Relaxed surfaces of Hf2Te (P4/nmm)

Miller indices refer to the conventional cell with roughly a = 3.6 Å, c = 10.9 Å. A slab's termination, or an adsorbate's site, needn't be the most stable one. Unless it was free, the lattice is the bulk crystal's, which may come from another functional.

A (001) slab (4 Hf and 2 Te atoms), relaxed in RPBE:
6
Lattice="3.7952 0 0 0 3.7952 0 0 0 22.3884" pbc="T T F"
Te 0.949 0.949 7.401
Hf 2.846 2.846 8.776
Hf 0.949 0.949 10.516
Hf 2.846 2.846 11.873
Hf 0.949 0.949 13.612
Te 2.846 2.846 14.987

A (001) slab with H added as an adsorbate (1 H, 16 Hf and 8 Te atoms), relaxed in RPBE with the first 12 atoms held:
25
Lattice="7.5903 0 0 0 7.5903 0 0 0 22.3884" pbc="T T F"
Te 0.949 0.949 6.151
Te 4.744 0.949 6.151
Te 0.949 4.744 6.151
Te 4.744 4.744 6.151
Hf 2.846 2.846 7.526
Hf 6.642 2.846 7.526
Hf 2.846 6.642 7.526
Hf 6.642 6.642 7.526
Hf 0.949 0.949 9.266
Hf 4.744 0.949 9.266
Hf 0.949 4.744 9.266
Hf 4.744 4.744 9.266
Hf 2.865 2.829 10.611
Hf 6.623 2.829 10.611
Hf 2.864 6.66 10.611
Hf 6.623 6.66 10.611
Hf 4.744 0.951 12.339
Hf 0.949 0.951 12.368
Hf 0.949 4.747 12.439
Hf 4.744 4.747 12.372
Te 2.861 2.833 13.713
Te 6.627 2.833 13.713
Te 2.861 6.66 13.713
Te 6.627 6.66 13.713
H 0.949 4.746 14.322

A (001) slab with H added as an adsorbate (1 H, 16 Hf and 8 Te atoms), relaxed in RPBE with the first 12 atoms held:
25
Lattice="7.5903 0 0 0 7.5903 0 0 0 22.3884" pbc="T T F"
Te 0.949 0.949 6.151
Te 4.744 0.949 6.151
Te 0.949 4.744 6.151
Te 4.744 4.744 6.151
Hf 2.846 2.846 7.526
Hf 6.642 2.846 7.526
Hf 2.846 6.642 7.526
Hf 6.642 6.642 7.526
Hf 0.949 0.949 9.266
Hf 4.744 0.949 9.266
Hf 0.949 4.744 9.266
Hf 4.744 4.744 9.266
Hf 2.882 2.846 10.709
Hf 6.606 2.846 10.709
Hf 2.839 6.642 10.659
Hf 6.648 6.642 10.659
H 0.949 2.846 11.428
Hf 0.949 0.964 12.442
Hf 4.744 0.954 12.393
Hf 0.949 4.728 12.442
Hf 4.744 4.738 12.393
Te 2.865 2.846 13.831
Te 6.623 2.846 13.831
Te 2.845 6.642 13.776
Te 6.642 6.642 13.776

A (001) slab with Cl added as an adsorbate (1 Cl, 16 Hf and 8 Te atoms), relaxed in RPBE with the first 12 atoms held:
25
Lattice="7.5903 0 0 0 7.5903 0 0 0 22.3884" pbc="T T F"
Te 0.949 0.949 6.151
Te 4.744 0.949 6.151
Te 0.949 4.744 6.151
Te 4.744 4.744 6.151
Hf 2.846 2.846 7.526
Hf 6.642 2.846 7.526
Hf 2.846 6.642 7.526
Hf 6.642 6.642 7.526
Hf 0.949 0.949 9.266
Hf 4.744 0.949 9.266
Hf 0.949 4.744 9.266
Hf 4.744 4.744 9.266
Hf 2.843 2.843 10.614
Hf 6.645 2.843 10.614
Hf 2.843 6.645 10.614
Hf 6.645 6.645 10.614
Hf 4.744 4.744 12.286
Hf 4.744 0.949 12.366
Hf 0.949 4.744 12.366
Hf 0.949 0.949 12.619
Te 2.911 2.911 13.697
Te 6.577 2.911 13.697
Te 2.911 6.577 13.697
Te 6.577 6.577 13.697
Cl 0.949 0.949 15.362
